Relaxed structures: R-3c LaAlO3(10-14) on R-3m KPrO2(10-14)

2 cells of LaAlO3(10-14) on 3 of KPrO2(10-14), with [20-2-1] along [20-2-1]; the film is strained by +2.3% and −0.8% in the plane and +0.0% along its normal. The learned potential PET-MAD placed the film on the substrate, for up to three pairs of terminations. DFT then relaxed up to 6 Å on each side of the interface, with the rest of the substrate held and the rest of the film rigid, and the same atoms of each slab alone.

The strained slab of R-3c LaAlO3(10-14) alone (28 Al, 28 La and 84 O atoms), relaxed in r2SCAN+rVV10:
140
Lattice="0 7.5 0 -10.9412 0 0 0 0 32" pbc="T T F"
O -6.069 3.714 6.968
O -0.599 3.714 6.968
O -8.087 7.464 6.968
O -2.617 7.464 6.967
O -9.745 1.869 7.923
La -7.096 1.873 7.924
O -4.275 1.869 7.923
La -1.625 1.873 7.924
O -9.883 5.62 7.924
La -7.061 5.623 7.924
O -4.412 5.62 7.924
La -1.59 5.623 7.924
Al -10.054 3.732 8.034
Al -4.583 3.732 8.034
Al -9.573 7.482 8.034
Al -4.103 7.482 8.034
O -5.792 0.05 9.093
O -0.322 0.051 9.093
O -8.364 3.8 9.093
O -2.894 3.8 9.092
O -5.577 3.666 9.529
O -0.106 3.665 9.529
O -8.58 7.416 9.529
O -3.109 7.416 9.529
O -7.209 1.859 10.638
O -1.739 1.859 10.639
O -6.947 5.609 10.638
O -1.477 5.609 10.637
La -9.803 1.855 10.664
La -4.332 1.855 10.664
Al -7.055 3.731 10.654
Al -1.584 3.731 10.654
La -9.824 5.605 10.664
La -4.354 5.605 10.664
Al -7.102 7.481 10.654
Al -1.631 7.481 10.654
O -5.666 0.077 11.933
O -0.195 0.077 11.933
O -8.491 3.827 11.932
O -3.021 3.827 11.932
O -5.768 3.624 12.056
O -0.297 3.624 12.056
O -8.39 7.374 12.054
O -2.919 7.373 12.054
O -9.652 1.853 13.331
La -7.09 1.853 13.331
O -4.181 1.853 13.331
La -1.619 1.853 13.331
Al -9.813 3.728 13.331
Al -4.343 3.728 13.331
O -9.976 5.602 13.331
La -7.067 5.602 13.331
O -4.505 5.602 13.331
La -1.596 5.602 13.331
Al -9.814 7.477 13.331
Al -4.343 7.477 13.331
O -5.771 3.618 14.603
O -0.301 3.618 14.603
O -8.383 7.369 14.601
O -2.913 7.369 14.601
O -5.648 0.093 14.73
O -0.177 0.093 14.73
O -8.507 3.844 14.728
O -3.036 3.844 14.728
La -9.802 1.859 16
O -7.241 1.86 16
La -4.332 1.859 16
O -1.77 1.86 16
Al -7.078 3.734 16
Al -1.608 3.734 16
La -9.825 5.61 16
O -6.916 5.61 16
La -4.354 5.61 16
O -1.446 5.61 16
Al -7.078 7.485 16
Al -1.607 7.485 16
O -5.648 3.626 17.27
O -0.178 3.626 17.27
O -8.507 7.375 17.273
O -3.036 7.375 17.273
O -5.771 0.101 17.397
O -0.301 0.101 17.397
O -8.383 3.85 17.4
O -2.912 3.85 17.4
O -9.652 1.867 18.67
La -7.09 1.867 18.67
O -4.181 1.867 18.67
La -1.619 1.867 18.67
Al -9.813 3.742 18.67
Al -4.343 3.742 18.67
O -9.976 5.617 18.669
La -7.067 5.617 18.67
O -4.505 5.617 18.669
La -1.596 5.617 18.67
Al -9.814 7.492 18.67
Al -4.343 7.492 18.67
O -5.77 0.091 19.939
O -0.299 0.091 19.939
O -8.387 3.842 19.938
O -2.917 3.842 19.938
O -5.666 3.644 20.055
O -0.195 3.644 20.055
O -8.49 7.393 20.054
O -3.019 7.393 20.054
La -9.802 1.868 21.326
O -7.212 1.862 21.347
La -4.331 1.868 21.326
O -1.742 1.862 21.347
Al -7.098 3.74 21.34
Al -1.627 3.74 21.34
La -9.826 5.618 21.326
O -6.943 5.612 21.349
La -4.355 5.618 21.326
O -1.473 5.612 21.349
Al -7.06 7.49 21.339
Al -1.589 7.49 21.339
O -5.581 0.063 22.462
O -0.11 0.063 22.462
O -8.577 3.811 22.463
O -3.106 3.811 22.463
O -5.789 3.663 22.89
O -0.318 3.663 22.89
O -8.37 7.414 22.886
O -2.899 7.414 22.886
Al -9.574 3.738 23.958
Al -4.104 3.738 23.958
Al -10.053 7.488 23.958
Al -4.582 7.488 23.958
O -9.731 1.847 24.078
La -7.1 1.841 24.057
O -4.26 1.847 24.078
La -1.629 1.841 24.057
O -9.895 5.599 24.076
La -7.057 5.593 24.057
O -4.425 5.599 24.076
La -1.586 5.593 24.057
O -6.08 0.01 25.023
O -0.609 0.01 25.023
O -8.08 3.761 25.026
O -2.61 3.761 25.026
